Relaxed structures: P-3m1 SrZn2As2(0001) on F-43m GaAs(111)B

4 cells of SrZn2As2(0001) on 4 of GaAs(111)B, with [2-1-10] along [10-1]; the film is strained by −4.9% and −4.9% in the plane and +3.1% along its normal. The learned potential PET-MAD placed the film on the substrate, for up to three pairs of terminations. DFT then relaxed up to 6 Å on each side of the interface, with the rest of the substrate held and the rest of the film rigid, and the same atoms of each slab alone.

The interface (60 As, 28 Ga, 16 Sr and 32 Zn atoms), relaxed in r2SCAN+rVV10:
136
Lattice="7.9899 0 0 -3.9949 6.9194 0 0 0 64" pbc="T T F"
Ga 2.153 5.671 6.849
As -0.003 0.291 6.936
Ga 3.992 2.481 6.853
As -1.746 3.308 6.935
As 1.741 3.31 6.934
Ga -2.154 5.673 6.853
As 0 6.915 6.997
Ga 0.002 0.004 9.418
Ga -1.991 3.454 9.418
Ga 1.993 3.455 9.415
Ga 0.003 6.918 9.492
As 1.993 1.155 10.282
As 6.001 1.155 10.283
As 0.002 4.604 10.282
As 3.996 4.611 10.272
Ga 1.998 1.153 12.719
Ga 5.992 1.153 12.719
Ga 0 4.613 12.719
Ga 3.995 4.613 12.719
As 0 2.307 13.534
As 3.995 2.307 13.534
As -1.998 5.766 13.534
As 1.998 5.766 13.534
Ga 0 2.307 15.981
Ga 3.995 2.307 15.981
Ga -1.998 5.766 15.981
Ga 1.998 5.766 15.981
As 0 0 16.796
As 3.995 0 16.796
As -1.997 3.46 16.796
As 1.997 3.46 16.796
Ga 0 0 19.243
Ga 3.995 0 19.243
Ga -1.997 3.46 19.243
Ga 1.997 3.46 19.243
As 1.998 1.153 20.058
As 5.992 1.153 20.058
As 0 4.613 20.058
As 3.995 4.613 20.058
Ga 1.998 1.153 22.505
Ga 5.992 1.153 22.505
Ga 0 4.613 22.505
Ga 3.995 4.613 22.505
As -1.998 5.767 23.174
As -0.003 2.305 23.365
As 3.998 2.305 23.367
As 1.997 5.77 23.365
Ga -2.002 5.767 25.521
Ga 0.019 2.328 25.843
Ga 3.954 2.328 25.846
Ga 1.987 5.737 25.844
As -3.981 6.91 26.649
As -2.008 3.491 26.651
As 1.986 3.465 26.708
As -0.034 6.91 26.651
Zn -2.016 5.775 27.966
Ga 1.988 3.462 29.195
Zn 4.042 0.033 29.264
Zn 7.922 0.035 29.269
Zn 5.984 3.397 29.264
As 0.009 2.323 30.062
As 3.963 2.321 30.057
As 1.985 5.744 30.062
As -2.011 5.77 30.272
Sr 5.989 1.151 32.11
Sr 1.994 1.187 32.171
Sr 0.023 4.596 32.171
Sr 3.961 4.593 32.171
As 1.999 3.455 34.206
As 5.994 3.451 34.179
As 0.005 6.916 34.179
As 3.994 6.916 34.178
Zn 0 2.303 34.965
Zn 3.995 2.303 34.965
Zn -1.998 5.762 34.965
Zn 1.997 5.762 34.965
Zn 1.997 3.457 36.792
Zn 5.992 3.457 36.792
Zn -0.001 6.917 36.792
Zn 3.994 6.917 36.792
As 0 2.304 37.588
As 3.995 2.304 37.588
As -1.998 5.763 37.588
As 1.997 5.763 37.588
Sr 1.997 1.15 39.615
Sr 5.992 1.15 39.615
Sr 0 4.61 39.615
Sr 3.995 4.61 39.615
As 1.997 3.456 41.642
As 5.992 3.456 41.642
As 0 6.916 41.642
As 3.995 6.916 41.642
Zn 0 2.303 42.437
Zn 3.995 2.303 42.437
Zn -1.998 5.762 42.437
Zn 1.997 5.762 42.437
Zn 1.997 3.457 44.264
Zn 5.992 3.457 44.264
Zn -0.001 6.917 44.264
Zn 3.994 6.917 44.264
As 0 2.304 45.06
As 3.995 2.304 45.06
As -1.998 5.763 45.06
As 1.997 5.763 45.06
Sr 1.997 1.15 47.086
Sr 5.992 1.15 47.086
Sr 0 4.61 47.086
Sr 3.995 4.61 47.086
As 1.997 3.456 49.113
As 5.992 3.456 49.113
As 0 6.916 49.113
As 3.995 6.916 49.113
Zn 0 2.303 49.909
Zn 3.995 2.303 49.909
Zn -1.998 5.762 49.909
Zn 1.997 5.762 49.909
Zn 1.997 3.457 51.736
Zn 5.992 3.457 51.736
Zn -0.001 6.917 51.736
Zn 3.994 6.917 51.736
As 0 2.304 52.532
As 3.995 2.304 52.532
As -1.998 5.763 52.532
As 1.997 5.763 52.532
Sr 1.995 1.151 54.555
Sr 5.99 1.151 54.555
Sr -0.003 4.611 54.555
Sr 3.992 4.611 54.555
As 1.996 3.456 56.714
As 5.991 3.456 56.714
As -0.002 6.916 56.714
As 3.993 6.916 56.714
Zn 0 2.303 57.157
Zn 3.995 2.303 57.157
Zn -1.998 5.763 57.157
Zn 1.997 5.763 57.157

The strained slab of P-3m1 SrZn2As2(0001) alone (32 As, 16 Sr and 32 Zn atoms), relaxed in r2SCAN+rVV10:
80
Lattice="7.9899 0 0 -3.9949 6.9194 0 0 0 40.96" pbc="T T F"
Zn 1.99 3.458 6.679
Zn 5.986 3.458 6.679
Zn -0.007 6.918 6.678
Zn 3.988 6.918 6.679
As -0.008 2.305 7.121
As 3.988 2.305 7.116
As -2.005 5.765 7.117
As 1.99 5.764 7.117
Sr 1.989 1.149 9.277
Sr 5.983 1.149 9.276
Sr -0.009 4.609 9.276
Sr 3.986 4.609 9.277
As 1.992 3.457 11.301
As 5.987 3.457 11.301
As -0.005 6.916 11.301
As 3.99 6.916 11.301
Zn -0.003 2.304 12.09
Zn 3.992 2.304 12.09
Zn -2.001 5.763 12.09
Zn 1.994 5.763 12.09
Zn 1.994 3.458 13.918
Zn 5.989 3.458 13.918
Zn -0.004 6.918 13.918
Zn 3.991 6.918 13.918
As -0.003 2.305 14.713
As 3.992 2.305 14.713
As -2.001 5.764 14.713
As 1.994 5.764 14.713
Sr 1.994 1.151 16.74
Sr 5.989 1.151 16.74
Sr -0.003 4.611 16.74
Sr 3.992 4.611 16.74
As 1.994 3.457 18.767
As 5.989 3.457 18.767
As -0.003 6.916 18.767
As 3.992 6.916 18.767
Zn -0.003 2.304 19.562
Zn 3.992 2.304 19.562
Zn -2.001 5.763 19.562
Zn 1.994 5.763 19.562
Zn 1.994 3.458 21.39
Zn 5.989 3.458 21.39
Zn -0.004 6.918 21.39
Zn 3.991 6.918 21.39
As -0.003 2.305 22.185
As 3.992 2.305 22.185
As -2.001 5.764 22.185
As 1.994 5.764 22.185
Sr 1.994 1.151 24.212
Sr 5.989 1.151 24.212
Sr -0.003 4.611 24.212
Sr 3.992 4.611 24.212
As 1.994 3.457 26.239
As 5.989 3.457 26.239
As -0.003 6.916 26.239
As 3.992 6.916 26.239
Zn -0.003 2.304 27.034
Zn 3.992 2.304 27.034
Zn -2.001 5.763 27.034
Zn 1.994 5.763 27.034
Zn 1.994 3.458 28.861
Zn 5.989 3.458 28.861
Zn -0.004 6.918 28.861
Zn 3.991 6.918 28.861
As -0.003 2.305 29.657
As 3.992 2.305 29.657
As -2.001 5.764 29.657
As 1.994 5.764 29.657
Sr 1.992 1.152 31.681
Sr 5.987 1.152 31.681
Sr -0.006 4.612 31.681
Sr 3.989 4.612 31.681
As 1.993 3.457 33.84
As 5.988 3.457 33.84
As -0.005 6.917 33.84
As 3.99 6.917 33.84
Zn -0.003 2.304 34.282
Zn 3.992 2.304 34.282
Zn -2.001 5.764 34.282
Zn 1.994 5.764 34.282

The interface (60 As, 28 Ga, 16 Sr and 32 Zn atoms), relaxed in r2SCAN+rVV10:
136
Lattice="7.9899 0 0 -3.9949 6.9194 0 0 0 67.2" pbc="T T F"
As -2.003 5.761 7.29
Ga -2.003 3.704 8.848
Ga -3.782 6.794 8.857
Ga -0.223 6.79 8.859
As 5.984 1.148 9.377
Ga 1.994 3.463 9.732
As 1.994 1.129 9.996
As -0.03 4.619 9.997
As 4.017 4.624 10
Ga 5.992 1.155 12.094
Ga 1.997 1.166 12.418
Ga 0.011 4.606 12.418
Ga 3.985 4.607 12.421
As 0 2.307 13.152
As 3.995 2.307 13.152
As -1.998 5.766 13.152
As 1.998 5.766 13.152
Ga 0 2.307 15.599
Ga 3.995 2.307 15.599
Ga -1.998 5.766 15.599
Ga 1.998 5.766 15.599
As 0 0 16.414
As 3.995 0 16.414
As -1.997 3.46 16.414
As 1.997 3.46 16.414
Ga 0 0 18.86
Ga 3.995 0 18.86
Ga -1.997 3.46 18.86
Ga 1.997 3.46 18.86
As 1.998 1.153 19.676
As 5.992 1.153 19.676
As 0 4.613 19.676
As 3.995 4.613 19.676
Ga 1.998 1.153 22.122
Ga 5.992 1.153 22.122
Ga 0 4.613 22.122
Ga 3.995 4.613 22.122
As 0 2.307 22.938
As 3.995 2.307 22.938
As -1.998 5.766 22.938
As 1.998 5.766 22.938
Ga -0.008 2.297 25.389
Ga 3.99 2.311 25.391
Ga -2.01 5.775 25.39
Ga 2.003 5.78 25.389
As 7.987 0.003 26.198
As -1.993 3.468 26.216
As 1.98 3.471 26.206
As -0.004 6.914 26.216
Ga 0 0.002 28.634
Ga 3.992 0.295 28.64
Ga 2.282 3.298 28.616
Ga 5.734 3.317 28.64
As 1.942 1.135 29.613
As 6.047 1.124 29.618
As 3.984 4.673 29.613
Zn 1.996 1.196 32.086
Zn 5.95 1.183 32.092
Zn 3.962 4.6 32.087
Zn -0.025 4.633 32.328
As -2.012 5.78 32.846
As -0.001 2.306 32.859
As 3.998 2.31 32.91
As 2.003 5.775 32.86
Sr 3.987 0.018 34.898
Sr 7.981 0.011 34.867
Sr 2 3.464 34.896
Sr 5.978 3.466 34.898
As 1.978 1.167 36.99
As 5.978 1.168 36.989
As -0.017 4.629 36.992
As 3.978 4.632 36.99
Zn -0.006 2.316 37.757
Zn 3.989 2.316 37.757
Zn -2.004 5.776 37.757
Zn 1.991 5.776 37.757
Zn 1.99 1.163 39.584
Zn 5.985 1.163 39.584
Zn -0.007 4.623 39.584
Zn 3.988 4.623 39.584
As -0.007 2.316 40.38
As 3.988 2.316 40.38
As -2.005 5.776 40.38
As 1.99 5.776 40.38
Sr 3.988 0.01 42.407
Sr 7.983 0.01 42.407
Sr 1.991 3.47 42.407
Sr 5.986 3.47 42.407
As 1.991 1.163 44.433
As 5.986 1.163 44.433
As -0.006 4.622 44.433
As 3.989 4.622 44.433
Zn -0.006 2.316 45.229
Zn 3.989 2.316 45.229
Zn -2.004 5.776 45.229
Zn 1.991 5.776 45.229
Zn 1.99 1.163 47.056
Zn 5.985 1.163 47.056
Zn -0.007 4.623 47.056
Zn 3.988 4.623 47.056
As -0.007 2.316 47.852
As 3.988 2.316 47.852
As -2.005 5.776 47.852
As 1.99 5.776 47.852
Sr 3.988 0.01 49.878
Sr 7.983 0.01 49.878
Sr 1.991 3.47 49.878
Sr 5.986 3.47 49.878
As 1.991 1.163 51.905
As 5.986 1.163 51.905
As -0.006 4.622 51.905
As 3.989 4.622 51.905
Zn -0.006 2.316 52.701
Zn 3.989 2.316 52.701
Zn -2.004 5.776 52.701
Zn 1.991 5.776 52.701
Zn 1.99 1.163 54.528
Zn 5.985 1.163 54.528
Zn -0.007 4.623 54.528
Zn 3.988 4.623 54.528
As -0.007 2.316 55.324
As 3.988 2.316 55.324
As -2.005 5.776 55.324
As 1.99 5.776 55.324
Sr 3.986 0.008 57.347
Sr 7.981 0.008 57.347
Sr 1.989 3.468 57.347
Sr 5.983 3.468 57.347
As 1.99 1.162 59.506
As 5.985 1.162 59.506
As -0.007 4.621 59.506
As 3.988 4.621 59.506
Zn -0.007 2.316 59.949
Zn 3.988 2.316 59.949
Zn -2.004 5.776 59.949
Zn 1.991 5.776 59.949
